Relaxed structures: In0.5625Ga0.4375As/In0.75Al0.25As0.875P0.125 on InAs(001)

Each layer is strained to the substrate's lattice, and an alloy is one quasirandom cell.

Bulk In0.75Al0.25As0.875P0.125, strained in its (001) plane (4 Al, 14 As, 12 In and 2 P atoms), relaxed in r2SCAN+rVV10:
32
Lattice="8.6069 0 0 0 8.6069 0 0 0 11.5864" pbc="T T T"
In 4.327 4.324 0.731
In 8.575 4.332 0.737
In 0.013 8.581 0.704
Al 4.29 8.588 0.708
As 2.268 8.598 2.123
As 6.339 8.587 2.1
As 2.164 4.311 2.204
P 6.434 4.32 2.183
In 6.387 2.174 3.617
In 6.355 6.431 3.644
In 2.213 2.133 3.657
In 2.252 6.472 3.685
As 8.599 6.457 5.023
As 8.604 2.15 5.059
P 4.313 6.448 5.236
As 4.298 2.157 5.273
In 0.025 4.324 6.546
Al 4.29 4.371 6.519
Al 4.293 8.538 6.504
In 0.017 8.588 6.529
As 6.341 4.313 7.891
As 2.263 8.499 7.949
As 6.349 8.597 7.858
As 2.277 4.413 7.98
In 2.211 2.142 9.381
In 6.392 2.134 9.372
Al 2.206 6.468 9.395
In 6.406 6.472 9.392
As 0.096 6.448 10.731
As 8.598 2.162 10.815
As 4.208 6.551 10.874
As 4.307 2.056 10.963

A superlattice of the two layers (5 Al, 44 As, 11 Ga, 32 In and 4 P atoms), relaxed in r2SCAN:
96
Lattice="8.6069 0 0 0 8.6069 0 0 0 34.476" pbc="T T T"
In 8.584 4.321 0.739
Ga 4.332 4.369 0.758
In 4.341 8.55 0.804
In 8.566 8.589 0.836
As 2.246 4.395 2.118
As 6.366 4.317 2.205
As 2.159 8.512 2.288
As 6.444 0.007 2.395
In 2.174 2.207 3.62
Ga 6.425 2.225 3.617
Ga 2.17 6.394 3.576
Ga 6.437 6.403 3.603
As 0.001 6.352 4.89
As 4.301 6.363 4.92
As 4.413 2.252 5.043
As 8.493 2.26 4.995
Ga 8.566 4.343 6.344
Ga 4.338 4.347 6.363
In 4.339 8.571 6.39
In 8.563 8.574 6.38
As 2.147 4.308 7.614
As 6.455 4.411 7.735
As 2.155 0.011 7.833
As 6.443 8.502 7.952
In 2.172 2.231 9.247
In 2.168 6.391 9.233
Ga 6.44 6.388 9.245
In 6.44 2.219 9.26
As 8.5 6.413 10.609
As 0.007 2.18 10.735
As 4.411 6.332 10.685
As 4.302 2.277 10.81
In 4.338 8.569 12.136
In 8.569 8.559 12.134
Ga 4.347 4.347 12.189
In 8.571 4.341 12.222
As 2.268 4.42 13.567
As 2.148 8.488 13.596
As 6.455 0 13.695
As 6.344 4.307 13.684
Ga 6.419 2.146 15.006
In 2.18 2.156 14.969
Ga 2.191 6.449 14.992
Ga 6.419 6.463 14.997
As 8.506 2.177 16.341
As 8.6 6.425 16.26
As 4.398 2.053 16.426
As 4.312 6.549 16.363
In 4.362 4.316 17.808
Al 4.329 8.592 17.786
In 8.583 8.578 17.79
In 8.533 4.329 17.867
As 2.27 8.599 19.164
As 6.335 8.587 19.228
As 2.174 4.306 19.259
P 6.417 4.313 19.326
In 2.218 2.129 20.723
In 6.381 2.168 20.742
In 2.255 6.472 20.744
In 6.35 6.432 20.761
As 0.012 2.147 22.148
As 0.005 6.457 22.109
P 4.296 6.449 22.33
As 4.281 2.152 22.372
In 0.032 4.323 23.634
Al 4.282 4.371 23.614
Al 4.286 8.534 23.6
In 0.025 8.586 23.62
As 6.349 8.595 24.945
As 6.342 4.311 24.978
As 2.264 8.496 25.048
As 2.276 4.411 25.08
In 2.214 2.139 26.477
In 6.388 2.131 26.464
Al 2.207 6.467 26.489
In 6.403 6.472 26.483
As 0.098 6.454 27.817
As 8.6 2.151 27.902
As 4.205 6.548 27.975
As 4.305 2.056 28.064
In 4.319 4.323 29.426
In 8.584 4.33 29.39
In 0.024 8.58 29.39
Al 4.286 8.586 29.398
P 6.457 4.32 30.834
As 2.273 8.595 30.833
As 6.342 8.584 30.775
As 2.143 4.31 30.894
In 6.414 2.183 32.268
In 6.379 6.418 32.304
In 2.192 2.14 32.362
In 2.237 6.46 32.395
As 8.579 6.488 33.745
As 8.583 2.119 33.774
As 4.329 2.248 33.902
P 4.343 6.36 33.876
